Relaxed structures from a DFT study of ZrCl4 adsorbed on α-cristobalite SiO2(101) with 4.9 F per nm²

They can include metastable forms and reference structures, such as a clean host or a free molecule. Learned potentials proposed many of the starting structures, and made any amorphous part.

A slab (Cl4F8H8O56Si32Zr), relaxed in r2SCAN+rVV10 with the first 40 atoms held:
109
Lattice="12.8567 0 0 -2.0524 12.6918 0 0 0 29" pbc="T T F"
H 7.08 2.814 5
H 3.353 5.987 5
H -0.375 9.16 5
H 8.755 12.333 5
H 1.73 0.184 5.474
H 10.859 3.357 5.474
H 7.132 6.53 5.474
H 3.405 9.703 5.474
O 5.86 1.102 6.332
O 2.133 4.275 6.332
O 11.262 7.448 6.332
O 7.535 10.621 6.332
Si 6.589 2.542 6.355
Si 2.862 5.715 6.355
Si -0.866 8.888 6.355
Si 8.264 12.061 6.355
Si 2.254 0.294 6.843
O 9.267 0.518 6.773
Si 11.383 3.467 6.843
O 5.539 3.691 6.773
Si 7.656 6.64 6.843
O 1.812 6.864 6.773
Si 3.929 9.813 6.843
O 10.941 10.037 6.773
O 0 2.816 6.898
O 9.129 5.989 6.898
O 5.402 9.162 6.898
O 1.675 12.335 6.898
Si 5.232 0.017 7.345
O 2.383 1.84 7.29
Si 1.505 3.19 7.345
O 11.512 5.013 7.29
Si 10.634 6.363 7.345
O 7.785 8.186 7.29
Si 6.907 9.536 7.345
O 4.058 11.358 7.29
O 7.806 2.577 7.414
O 4.078 5.75 7.414
O 0.351 8.923 7.414
O 9.48 12.096 7.414
Si 9.106 1.721 7.839
Si 5.376 4.891 7.847
Si 1.649 8.064 7.845
Si 10.778 11.237 7.847
O 10.409 2.675 7.866
O 6.68 5.846 7.865
O 2.953 9.02 7.865
O -0.774 12.192 7.865
O 5.263 0.641 8.837
O 1.537 3.816 8.835
O 10.66 6.988 8.835
O 6.932 10.167 8.834
O 8.908 1.125 9.321
O 5.177 4.297 9.333
O 1.448 7.467 9.329
O 10.579 10.644 9.333
Si 4.688 0.353 10.316
O 0.252 2.099 10.323
Si 0.988 3.538 10.326
O 9.372 5.271 10.324
Si 10.111 6.709 10.327
O 5.648 8.422 10.29
Si 6.382 9.86 10.319
O 1.889 11.613 10.291
O 3.656 1.513 10.739
O -0.059 4.693 10.738
O 9.067 7.865 10.742
Si 9.527 1.276 10.805
Si 5.788 4.437 10.825
Si 2.058 7.617 10.82
Si -1.676 10.789 10.829
O 5.316 10.997 10.75
O 10.993 0.613 10.877
O 7.26 3.78 10.886
O 3.527 6.955 10.889
O -0.209 10.119 10.903
O 9.659 2.822 11.244
O 2.202 9.172 11.232
O -1.521 12.342 11.246
Si 12.497 0.986 11.314
Si 8.765 4.157 11.317
O 5.926 5.988 11.253
Si 5.037 7.325 11.302
Si 1.301 10.502 11.301
O 5.898 0.361 11.389
O 2.204 3.578 11.386
O 11.328 6.747 11.384
O 7.585 9.904 11.386
O 8.528 0.48 11.783
Si 3.502 2.721 11.803
O 4.808 3.655 11.832
Si -0.225 5.899 11.8
O 1.075 6.845 11.833
Si 8.897 9.069 11.808
O 10.191 10.021 11.836
Si 5.178 12.244 11.755
F 12.523 1.557 12.777
F 8.8 4.726 12.779
F 5.079 7.926 12.754
F 1.364 11.087 12.758
F 3.291 2.132 13.238
F -0.431 5.313 13.236
F 8.692 8.475 13.241
F 5.025 11.68 13.241
Cl 7.075 1.828 14.43
Cl 7.926 11.773 14.432
Zr 5.98 12.619 15.444
Cl 4.476 11.009 16.197
Cl 8.864 0.813 17.415

A slab (Cl4F8H8O56Si32Zr), relaxed in r2SCAN+rVV10 with the first 40 atoms held:
109
Lattice="12.8567 0 0 -2.0524 12.6918 0 0 0 29" pbc="T T F"
H 7.08 2.814 5
H 3.353 5.987 5
H -0.375 9.16 5
H 8.755 12.333 5
H 1.73 0.184 5.474
H 10.859 3.357 5.474
H 7.132 6.53 5.474
H 3.405 9.703 5.474
O 5.86 1.102 6.332
O 2.133 4.275 6.332
O 11.262 7.448 6.332
O 7.535 10.621 6.332
Si 6.589 2.542 6.355
Si 2.862 5.715 6.355
Si -0.866 8.888 6.355
Si 8.264 12.061 6.355
Si 2.254 0.294 6.843
O 9.267 0.518 6.773
Si 11.383 3.467 6.843
O 5.539 3.691 6.773
Si 7.656 6.64 6.843
O 1.812 6.864 6.773
Si 3.929 9.813 6.843
O 10.941 10.037 6.773
O 0 2.816 6.898
O 9.129 5.989 6.898
O 5.402 9.162 6.898
O 1.675 12.335 6.898
Si 5.232 0.017 7.345
O 2.383 1.84 7.29
Si 1.505 3.19 7.345
O 11.512 5.013 7.29
Si 10.634 6.363 7.345
O 7.785 8.186 7.29
Si 6.907 9.536 7.345
O 4.058 11.358 7.29
O 7.806 2.577 7.414
O 4.078 5.75 7.414
O 0.351 8.923 7.414
O 9.48 12.096 7.414
Si 9.104 1.718 7.846
Si 5.376 4.891 7.845
Si 1.649 8.064 7.846
Si 10.779 11.24 7.842
O 10.408 2.672 7.866
O 6.68 5.846 7.865
O 2.953 9.019 7.865
O -0.773 12.193 7.865
O 5.263 0.642 8.835
O 1.53 3.814 8.837
O 10.665 6.992 8.833
O 6.935 10.162 8.835
O 8.9 1.125 9.332
O 5.173 4.296 9.329
O 1.446 7.471 9.331
O 10.577 10.654 9.328
Si 4.711 0.358 10.325
O 0.256 2.077 10.314
Si 0.979 3.524 10.326
O 9.375 5.252 10.291
Si 10.104 6.694 10.316
O 5.626 8.441 10.3
Si 6.375 9.873 10.32
O 1.921 11.612 10.315
O 3.663 1.511 10.741
O -0.073 4.671 10.749
O 9.041 7.833 10.732
O 5.333 11.03 10.739
Si 9.509 1.268 10.824
Si 5.782 4.445 10.82
Si 2.048 7.613 10.826
Si -1.675 10.783 10.819
O 10.982 0.614 10.884
O 7.252 3.785 10.888
O 3.518 6.953 10.897
O -0.199 10.137 10.885
O 5.922 5.998 11.241
Si 12.486 0.983 11.318
O 9.648 2.818 11.253
Si 8.762 4.157 11.301
Si 5.028 7.332 11.304
O 2.192 9.164 11.253
Si 1.308 10.505 11.311
O -1.548 12.325 11.288
O 5.924 0.396 11.388
O 2.195 3.567 11.386
O 11.312 6.73 11.384
O 7.585 9.894 11.386
O 8.529 0.487 11.832
Si 3.501 2.721 11.798
O 4.801 3.667 11.83
Si -0.238 5.887 11.802
O 1.062 6.832 11.829
Si 8.89 9.045 11.789
O 10.2 9.974 11.801
Si 5.175 12.237 11.801
F 12.52 1.589 12.768
F 8.803 4.75 12.756
F 5.077 7.912 12.764
F 1.346 11.086 12.771
F 3.299 2.141 13.239
F -0.443 5.311 13.243
F 8.696 8.457 13.23
F 4.968 11.653 13.239
Cl 8.898 11.649 14.321
Cl -1.006 9.089 14.498
Cl 1.59 0.067 15.148
Zr 10.886 11.023 15.384
Cl 10.449 10.695 17.637

A slab (Cl4F8H8O56Si32Zr), relaxed in r2SCAN+rVV10 with the first 40 atoms held:
109
Lattice="12.8567 0 0 -2.0524 12.6918 0 0 0 29" pbc="T T F"
H 7.08 2.814 5
H 3.353 5.987 5
H -0.375 9.16 5
H 8.755 12.333 5
H 1.73 0.184 5.474
H 10.859 3.357 5.474
H 7.132 6.53 5.474
H 3.405 9.703 5.474
O 5.86 1.102 6.332
O 2.133 4.275 6.332
O 11.262 7.448 6.332
O 7.535 10.621 6.332
Si 6.589 2.542 6.355
Si 2.862 5.715 6.355
Si -0.866 8.888 6.355
Si 8.264 12.061 6.355
Si 2.254 0.294 6.843
O 9.267 0.518 6.773
Si 11.383 3.467 6.843
O 5.539 3.691 6.773
Si 7.656 6.64 6.843
O 1.812 6.864 6.773
Si 3.929 9.813 6.843
O 10.941 10.037 6.773
O 0 2.816 6.898
O 9.129 5.989 6.898
O 5.402 9.162 6.898
O 1.675 12.335 6.898
Si 5.232 0.017 7.345
O 2.383 1.84 7.29
Si 1.505 3.19 7.345
O 11.512 5.013 7.29
Si 10.634 6.363 7.345
O 7.785 8.186 7.29
Si 6.907 9.536 7.345
O 4.058 11.358 7.29
O 7.806 2.577 7.414
O 4.078 5.75 7.414
O 0.351 8.923 7.414
O 9.48 12.096 7.414
Si 9.104 1.718 7.845
Si 5.376 4.891 7.844
Si 1.648 8.065 7.844
Si 10.778 11.237 7.845
O 10.407 2.674 7.865
O 6.679 5.848 7.866
O 2.955 9.017 7.866
O -0.774 12.192 7.865
O 5.269 0.653 8.83
O 1.536 3.82 8.833
O 10.671 6.994 8.832
O 6.931 10.148 8.842
O 8.907 1.122 9.329
O 5.173 4.299 9.33
O 1.44 7.475 9.33
O 10.575 10.642 9.329
Si 4.716 0.351 10.316
O 0.251 2.101 10.316
Si 0.996 3.535 10.326
O 9.385 5.273 10.307
Si 10.123 6.71 10.323
Si 6.401 9.878 10.34
O 1.945 11.596 10.281
O 5.673 8.432 10.368
O 3.647 1.479 10.741
O 9.076 7.864 10.739
Si 9.523 1.272 10.818
Si 5.792 4.414 10.818
O -0.046 4.689 10.751
Si 2.052 7.623 10.818
Si -1.656 10.791 10.813
O 5.349 11.025 10.756
O 10.993 0.609 10.881
O 7.275 3.782 10.859
O 3.526 6.962 10.859
O -0.185 10.131 10.861
O 9.671 2.825 11.236
O 2.211 9.171 11.246
O -1.514 12.343 11.233
Si 12.5 0.985 11.305
Si 8.777 4.158 11.297
O 5.912 5.964 11.271
Si 5.028 7.299 11.303
Si 1.32 10.508 11.29
O 5.929 0.392 11.379
O 2.221 3.565 11.374
O 11.334 6.742 11.387
O 7.624 9.928 11.389
O 8.537 0.499 11.827
Si 3.507 2.694 11.799
O 4.839 3.593 11.814
Si -0.217 5.898 11.808
O 1.075 6.853 11.834
Si 8.926 9.072 11.801
O 10.231 10.01 11.832
Si 5.184 12.246 11.802
F 1.338 11.115 12.739
F 12.532 1.55 12.77
F 8.795 4.73 12.76
F 5.034 7.864 12.795
F 3.29 2.115 13.236
F -0.424 5.321 13.248
F 8.72 8.488 13.238
F 4.985 11.675 13.246
Cl 3.358 5.519 14.047
Cl 3.162 9.337 14.794
Zr 4.217 7.317 15.291
Cl 6.54 7.364 15.458
Cl 3.519 6.85 17.449

A slab (Cl4F8H8O56Si32Zr), relaxed in r2SCAN+rVV10 with the first 40 atoms held:
109
Lattice="12.8567 0 0 -2.0524 12.6918 0 0 0 29" pbc="T T F"
H 7.08 2.814 5
H 3.353 5.987 5
H -0.375 9.16 5
H 8.755 12.333 5
H 1.73 0.184 5.474
H 10.859 3.357 5.474
H 7.132 6.53 5.474
H 3.405 9.703 5.474
O 5.86 1.102 6.332
O 2.133 4.275 6.332
O 11.262 7.448 6.332
O 7.535 10.621 6.332
Si 6.589 2.542 6.355
Si 2.862 5.715 6.355
Si -0.866 8.888 6.355
Si 8.264 12.061 6.355
Si 2.254 0.294 6.843
O 9.267 0.518 6.773
Si 11.383 3.467 6.843
O 5.539 3.691 6.773
Si 7.656 6.64 6.843
O 1.812 6.864 6.773
Si 3.929 9.813 6.843
O 10.941 10.037 6.773
O 0 2.816 6.898
O 9.129 5.989 6.898
O 5.402 9.162 6.898
O 1.675 12.335 6.898
Si 5.232 0.017 7.345
O 2.383 1.84 7.29
Si 1.505 3.19 7.345
O 11.512 5.013 7.29
Si 10.634 6.363 7.345
O 7.785 8.186 7.29
Si 6.907 9.536 7.345
O 4.058 11.358 7.29
O 7.806 2.577 7.414
O 4.078 5.75 7.414
O 0.351 8.923 7.414
O 9.48 12.096 7.414
Si 9.104 1.718 7.846
Si 5.377 4.891 7.843
Si 1.65 8.064 7.846
Si 10.778 11.238 7.845
O 10.408 2.673 7.866
O 6.679 5.848 7.866
O 2.953 9.02 7.864
O -0.774 12.192 7.865
O 5.255 0.648 8.832
O 1.53 3.818 8.834
O 10.667 6.99 8.833
O 6.939 10.167 8.834
O 8.898 1.128 9.332
O 5.175 4.295 9.327
O 1.464 7.465 9.33
O 10.574 10.646 9.33
Si 4.681 0.392 10.318
O 0.206 2.126 10.317
Si 0.957 3.557 10.32
O 9.323 5.296 10.299
Si 10.083 6.723 10.312
O 5.582 8.487 10.291
Si 6.36 9.909 10.316
O 1.866 11.659 10.317
O 3.65 1.566 10.714
O -0.083 4.726 10.713
O 9.046 7.898 10.693
O 5.328 11.079 10.714
Si 9.493 1.293 10.827
Si 5.769 4.46 10.822
Si 2.03 7.645 10.835
Si -1.693 10.809 10.828
O 10.96 0.626 10.912
O 7.234 3.797 10.921
O -0.226 10.145 10.92
O 3.499 6.978 10.962
O 9.642 2.85 11.229
O 5.922 6.029 11.194
O 2.186 9.207 11.207
O -1.546 12.365 11.233
Si 12.471 1.008 11.315
Si 8.747 4.182 11.311
Si 5.024 7.35 11.275
Si 1.286 10.534 11.314
O 5.891 0.422 11.385
O 2.16 3.595 11.394
O 11.274 6.748 11.398
O 7.55 9.906 11.403
O 8.496 0.532 11.836
Si 3.475 2.756 11.794
O 4.765 3.715 11.829
Si -0.261 5.916 11.792
O 1.02 6.885 11.824
Si 8.878 9.077 11.785
O 10.159 10.046 11.828
Si 5.149 12.273 11.79
F 12.523 1.576 12.778
F 8.81 4.761 12.77
F 5.15 7.948 12.753
F 1.347 11.095 12.78
F 3.282 2.151 13.224
F -0.447 5.308 13.222
F 8.701 8.444 13.206
F 4.937 11.664 13.217
Cl 2.624 8.207 14.498
Cl 5.539 5.55 14.634
Cl 6.315 9.396 15.243
Zr 4.761 7.662 15.3
Cl 4.392 7.371 17.567
